Relaxed structures: Pm-3m BaMoO3(100) on Immm Nb3B4(001)

5 cells of BaMoO3(100) on 8 of Nb3B4(001), with [02-1] along [110]; the film is strained by +3.5% and −1.4% in the plane and −0.5% along its normal. The learned potential PET-MAD placed the film on the substrate, for up to three pairs of terminations. DFT then relaxed up to 6 Å on each side of the interface, with the rest of the substrate held and the rest of the film rigid, and the same atoms of each slab alone.

The interface (64 B, 15 Ba, 15 Mo, 48 Nb and 45 O atoms), relaxed in r2SCAN+rVV10:
187
Lattice="6.2822 6.5964 0 -6.2822 6.5964 0 0 0 38.4" pbc="T T F"
Nb -0.002 1.648 7.08
Nb -3.143 4.947 7.08
Nb -0.002 4.947 7.08
Nb 3.139 4.947 7.08
Nb -3.143 8.245 7.08
Nb -0.002 8.245 7.08
Nb 3.139 8.245 7.08
Nb -0.002 11.543 7.08
B -1.572 3.294 7.785
B 1.569 3.294 7.785
B -4.713 6.593 7.785
B -1.572 6.593 7.785
B 1.569 6.593 7.785
B 4.71 6.593 7.785
B -1.572 9.891 7.785
B 1.569 9.891 7.785
B -0.002 3.297 8.726
B 3.139 3.296 8.726
B -3.143 6.595 8.726
B -0.002 6.595 8.726
B 3.139 6.595 8.726
B 6.28 6.595 8.726
B -0.002 9.893 8.726
B 3.139 9.893 8.726
Nb 1.568 1.648 9.628
Nb -1.573 4.946 9.628
Nb 1.568 4.946 9.628
Nb 4.709 4.946 9.628
Nb -1.573 8.244 9.628
Nb 1.568 8.244 9.628
Nb 4.709 8.244 9.628
Nb 1.568 11.543 9.628
B -0.003 3.297 10.528
B 3.138 3.297 10.528
B -3.144 6.596 10.528
B -0.003 6.596 10.528
B 3.138 6.596 10.528
B 6.279 6.596 10.528
B -0.003 9.894 10.528
B 3.138 9.894 10.528
B -1.572 3.299 11.481
B 1.569 3.299 11.481
B -4.713 6.597 11.481
B -1.572 6.597 11.481
B 1.569 6.597 11.481
B 4.71 6.597 11.481
B -1.572 9.895 11.481
B 1.569 9.895 11.481
Nb 0 1.649 12.214
Nb -3.141 4.947 12.214
Nb 0 4.947 12.214
Nb 3.141 4.947 12.214
Nb -3.141 8.245 12.214
Nb 0 8.245 12.214
Nb 3.141 8.245 12.214
Nb 0 11.544 12.214
Nb -1.57 3.298 14.042
Nb 1.571 3.298 14.042
Nb -4.712 6.596 14.042
Nb -1.57 6.596 14.042
Nb 1.571 6.596 14.042
Nb 4.712 6.596 14.042
Nb -1.571 9.895 14.042
Nb 1.571 9.895 14.042
B -0.003 1.643 14.767
B -3.139 4.937 14.786
B -0.002 4.957 14.78
B 3.14 4.958 14.768
B -3.135 8.241 14.763
B 3.138 8.247 14.789
B 0.007 8.255 14.783
B 0.004 11.531 14.776
B -1.569 4.949 15.75
B 1.57 4.962 15.728
B -4.707 8.239 15.703
B 4.704 8.237 15.741
B -1.555 8.254 15.74
B -1.562 11.547 15.736
B 1.574 8.254 15.778
B 1.586 11.526 15.755
Nb -0.013 3.295 16.601
Nb 3.145 3.317 16.602
Nb -3.127 6.592 16.641
Nb 0.019 13.158 16.623
Nb 0.012 6.634 16.661
Nb 3.13 6.611 16.669
Nb 0.01 9.886 16.663
Nb 3.152 9.878 16.678
B -4.697 8.246 17.478
B -1.566 11.529 17.549
B -4.681 4.938 17.597
B -1.572 4.925 17.588
B 1.566 4.975 17.551
B 4.703 8.218 17.559
B -1.559 8.251 17.553
B 1.572 8.27 17.657
B -0.007 1.589 18.387
B -0.012 5.005 18.421
B 3.132 4.98 18.437
B -3.136 8.269 18.391
B 0.021 11.514 18.512
B -3.101 4.949 18.558
B 3.145 8.242 18.582
B 0.007 8.283 18.587
Nb 1.446 3.295 19.116
Nb -1.523 6.609 19.302
Nb 4.806 6.57 19.252
Nb -4.67 6.722 19.256
Nb -1.716 9.857 19.254
Nb -1.501 3.214 19.36
Nb 1.618 6.59 19.387
Nb 1.49 9.998 19.369
O 0.288 3.575 21.002
Mo -0.376 8.475 21.109
O -4.729 7.536 21.155
Mo 3.378 7.492 21.205
Mo 2.33 3.67 21.305
O 5.135 6.483 21.321
O -1.279 6.642 21.346
O 1.411 7.731 21.327
O -2.12 9.583 21.336
O 0.622 10.241 21.303
Mo 0.643 12.254 21.282
O -2.311 2.787 21.395
Mo -2.032 4.78 21.361
O 2.527 5.538 21.36
O -3.743 5.23 21.846
Ba -0.35 2.006 23.157
O -1.567 4.617 23.349
Ba 0.78 6.006 23.349
Ba -3.034 7.368 23.288
O -0.452 8.559 23.337
O 2.011 3.339 23.364
O -5.616 5.996 23.402
O 3.376 7.316 23.36
Ba -1.694 11.279 23.444
Ba 2.058 9.814 23.456
O -3.585 5.307 25.322
O -2.306 2.671 25.371
Mo 2.055 3.324 25.371
O 0.189 3.985 25.391
Mo -1.686 4.644 25.356
O 2.696 5.307 25.351
Mo -5.471 5.977 25.364
O -1.088 6.617 25.363
O 5.212 6.634 25.408
Mo 3.348 7.294 25.369
O -4.844 7.946 25.361
O 1.437 7.92 25.373
Mo -0.465 8.579 25.361
O -2.341 9.263 25.356
O 0.177 10.575 25.367
Ba -0.448 2.004 27.323
O 2.068 3.326 27.337
O -1.701 4.646 27.337
O -5.47 5.965 27.337
Ba 0.809 5.962 27.323
Ba -2.961 7.281 27.323
O 3.325 7.284 27.337
O -0.445 8.604 27.337
Ba 2.065 9.92 27.323
Ba -1.704 11.239 27.323
O -2.33 2.663 29.383
Mo 2.067 3.323 29.358
O 0.183 3.984 29.363
Mo -1.702 4.643 29.358
O -3.586 5.303 29.363
O 2.696 5.301 29.383
Mo -5.471 5.962 29.358
O -1.074 6.621 29.383
O 5.209 6.622 29.363
Mo 3.324 7.281 29.358
O -4.843 7.94 29.383
O 1.44 7.942 29.363
Mo -0.445 8.6 29.358
O -2.329 9.261 29.363
O 0.183 10.578 29.383
Ba -0.447 2.005 31.249
Ba 0.81 5.963 31.249
Ba -2.959 7.282 31.249
Ba 2.066 9.921 31.249
Ba -1.703 11.24 31.249
O 2.069 3.321 31.349
O -1.7 4.641 31.349
O -5.47 5.96 31.349
O 3.325 7.279 31.349
O -0.444 8.599 31.349

The strained slab of Pm-3m BaMoO3(100) alone (15 Ba, 15 Mo and 45 O atoms), relaxed in r2SCAN+rVV10:
75
Lattice="6.2822 6.5964 0 -6.2822 6.5964 0 0 0 23.04" pbc="T T F"
O 0.268 4.045 6.542
O -3.502 5.365 6.541
O 5.294 6.685 6.541
O 1.525 8.003 6.541
O -2.245 9.321 6.541
O -2.245 2.726 6.557
Mo 2.153 3.389 6.619
Mo -1.616 4.708 6.619
O 2.78 5.363 6.558
Mo -5.385 6.028 6.619
O -0.988 6.682 6.557
Mo 3.41 7.348 6.619
O -4.758 8.002 6.557
Mo -0.36 8.666 6.619
O 0.267 10.641 6.558
Ba -0.36 2.07 8.468
Ba 0.897 6.028 8.467
Ba -2.873 7.347 8.468
Ba 2.152 9.986 8.467
Ba -1.616 11.305 8.466
O 2.153 3.386 8.555
O -1.616 4.707 8.555
O -5.385 6.026 8.555
O 3.41 7.345 8.555
O -0.359 8.663 8.555
O -2.244 2.728 10.543
O 0.269 4.048 10.543
O -3.5 5.367 10.543
O 2.782 5.367 10.543
O -0.987 6.686 10.543
O 5.295 6.687 10.542
O -4.757 8.005 10.543
O 1.526 8.006 10.542
O -2.244 9.325 10.542
O 0.269 10.644 10.543
Mo 2.154 3.388 10.552
Mo -1.615 4.708 10.552
Mo -5.385 6.027 10.552
Mo 3.41 7.346 10.552
Mo -0.359 8.665 10.551
Ba -0.361 2.066 12.504
O 2.155 3.388 12.518
O -1.614 4.708 12.518
O -5.383 6.027 12.518
Ba 0.896 6.024 12.504
Ba -2.874 7.343 12.504
O 3.412 7.346 12.518
O -0.358 8.665 12.518
Ba 2.152 9.982 12.504
Ba -1.617 11.301 12.504
Mo 2.154 3.385 14.539
O 0.27 4.046 14.544
Mo -1.615 4.705 14.539
O -3.499 5.365 14.544
Mo -5.384 6.024 14.539
O 5.296 6.684 14.544
Mo 3.411 7.343 14.539
O 1.527 8.004 14.544
Mo -0.359 8.662 14.539
O -2.243 9.323 14.544
O -2.243 2.725 14.564
O 2.783 5.363 14.564
O -0.987 6.683 14.564
O -4.756 8.002 14.564
O 0.27 10.64 14.564
Ba -0.36 2.067 16.43
Ba 0.897 6.025 16.43
Ba -2.872 7.344 16.43
Ba 2.153 9.983 16.43
Ba -1.616 11.302 16.43
O 2.156 3.383 16.53
O -1.613 4.703 16.53
O -5.383 6.022 16.53
O 3.412 7.341 16.53
O -0.357 8.661 16.53
